Relaxed crystal structures

TiNbO4(OH) (Pnma), relaxed in HSE06+D3:
{"group": "Pnma", "cell": {"a": 6.486, "b": 3.741, "c": 16.547}, "sites": [["Ti", "4c", 0.1804, 0.25, 0.0353], ["Nb", "4c", 0.2054, 0.25, 0.3781], ["O", "4c", 0.0243, 0.25, 0.1335], ["O", "4c", 0.1657, 0.25, 0.2756], ["O", "4c", 0.2695, 0.25, 0.915], ["O", "4c", 0.3596, 0.25, 0.508], ["O", "4c", 0.4234, 0.25, 0.08], ["H", "4c", 0.0883, 0.25, 0.1889]]}

CsTiNbO5 (Pnma), relaxed in HSE06+D3:
{"group": "Pnma", "cell": {"a": 6.418, "b": 3.799, "c": 19.606}, "sites": [["Ti", "4c", 0.1809, 0.25, 0.0313], ["Nb", "4c", 0.2265, 0.25, 0.399], ["O", "4c", 0.0306, 0.25, 0.1112], ["O", "4c", 0.1647, 0.25, 0.3114], ["O", "4c", 0.2644, 0.25, 0.9268], ["O", "4c", 0.3552, 0.25, 0.5096], ["O", "4c", 0.4323, 0.25, 0.0678], ["Cs", "4c", 0.7214, 0.25, 0.8054]]}

K2BaTiO4 (Pnma), relaxed in HSE06+D3:
{"group": "Pnma", "cell": {"a": 11.268, "b": 3.855, "c": 12.595}, "sites": [["Ti", "4c", 0.1069, 0.25, 0.2358], ["Ba", "4c", 0.375, 0.75, 0.2153], ["K", "4c", 0.1157, 0.75, 0.0384], ["K", "4c", 0.1251, 0.75, 0.4669], ["O", "4c", 0.9812, 0.25, 0.1484], ["O", "4c", 0.0279, 0.25, 0.3679], ["O", "4c", 0.2396, 0.25, 0.1395], ["O", "4c", 0.1399, 0.75, 0.2579]]}

TlTiTaO5 (Pnma), relaxed in HSE06+D3:
{"group": "Pnma", "cell": {"a": 6.396, "b": 3.797, "c": 19.359}, "sites": [["Ti", "4c", 0.1817, 0.25, 0.0316], ["Ta", "4c", 0.2264, 0.25, 0.3972], ["O", "4c", 0.0351, 0.25, 0.1133], ["O", "4c", 0.1598, 0.25, 0.3075], ["O", "4c", 0.2603, 0.25, 0.9247], ["O", "4c", 0.3544, 0.25, 0.5082], ["O", "4c", 0.4364, 0.25, 0.0662], ["Tl", "4c", 0.7329, 0.25, 0.8031]]}

K2HgTiO4 (Pnma), relaxed in HSE06+D3:
{"group": "Pnma", "cell": {"a": 9.666, "b": 3.82, "c": 14.246}, "sites": [["Ti", "4c", 0.2049, 0.25, 0.3268], ["Hg", "4c", 0.5223, 0.25, 0.3764], ["K", "4c", 0.3977, 0.75, 0.1784], ["K", "4c", 0.1793, 0.75, 0.5024], ["O", "4c", 0.0501, 0.25, 0.3877], ["O", "4c", 0.2034, 0.25, 0.1846], ["O", "4c", 0.3381, 0.25, 0.433], ["O", "4c", 0.2327, 0.75, 0.3177]]}

RbTiTaO5 (Pnma), relaxed in HSE06+D3:
{"group": "Pnma", "cell": {"a": 6.389, "b": 3.785, "c": 18.757}, "sites": [["Ti", "4c", 0.181, 0.25, 0.0333], ["Ta", "4c", 0.2277, 0.25, 0.394], ["O", "4c", 0.035, 0.25, 0.1172], ["O", "4c", 0.1582, 0.25, 0.3019], ["O", "4c", 0.2621, 0.25, 0.9225], ["O", "4c", 0.3544, 0.25, 0.509], ["O", "4c", 0.4349, 0.25, 0.0696], ["Rb", "4c", 0.7117, 0.25, 0.8036]]}

YBiTiO5 (Pnma), relaxed in HSE06+D3:
{"group": "Pnma", "cell": {"a": 10.394, "b": 3.721, "c": 11.296}, "sites": [["Y", "4c", 0.1133, 0.25, 0.2229], ["Bi", "4c", 0.1378, 0.25, 0.5587], ["Ti", "4c", 0.1738, 0.25, 0.8793], ["O", "4c", 0.4971, 0.25, 0.1088], ["O", "4c", 0.2152, 0.25, 0.0423], ["O", "4c", 0.2656, 0.25, 0.7347], ["O", "4c", 0.5106, 0.25, 0.6598], ["O", "4c", 0.27, 0.25, 0.3815]]}

La2TiO5 (Pnma), relaxed in HSE06+D3:
{"group": "Pnma", "cell": {"a": 10.895, "b": 3.886, "c": 11.32}, "sites": [["La", "4c", 0.0969, 0.25, 0.2152], ["La", "4c", 0.1363, 0.25, 0.5605], ["Ti", "4c", 0.1916, 0.25, 0.8734], ["O", "4c", 0.4914, 0.25, 0.1025], ["O", "4c", 0.2261, 0.25, 0.0346], ["O", "4c", 0.2786, 0.25, 0.7303], ["O", "4c", 0.5352, 0.25, 0.6662], ["O", "4c", 0.2633, 0.25, 0.3767]]}
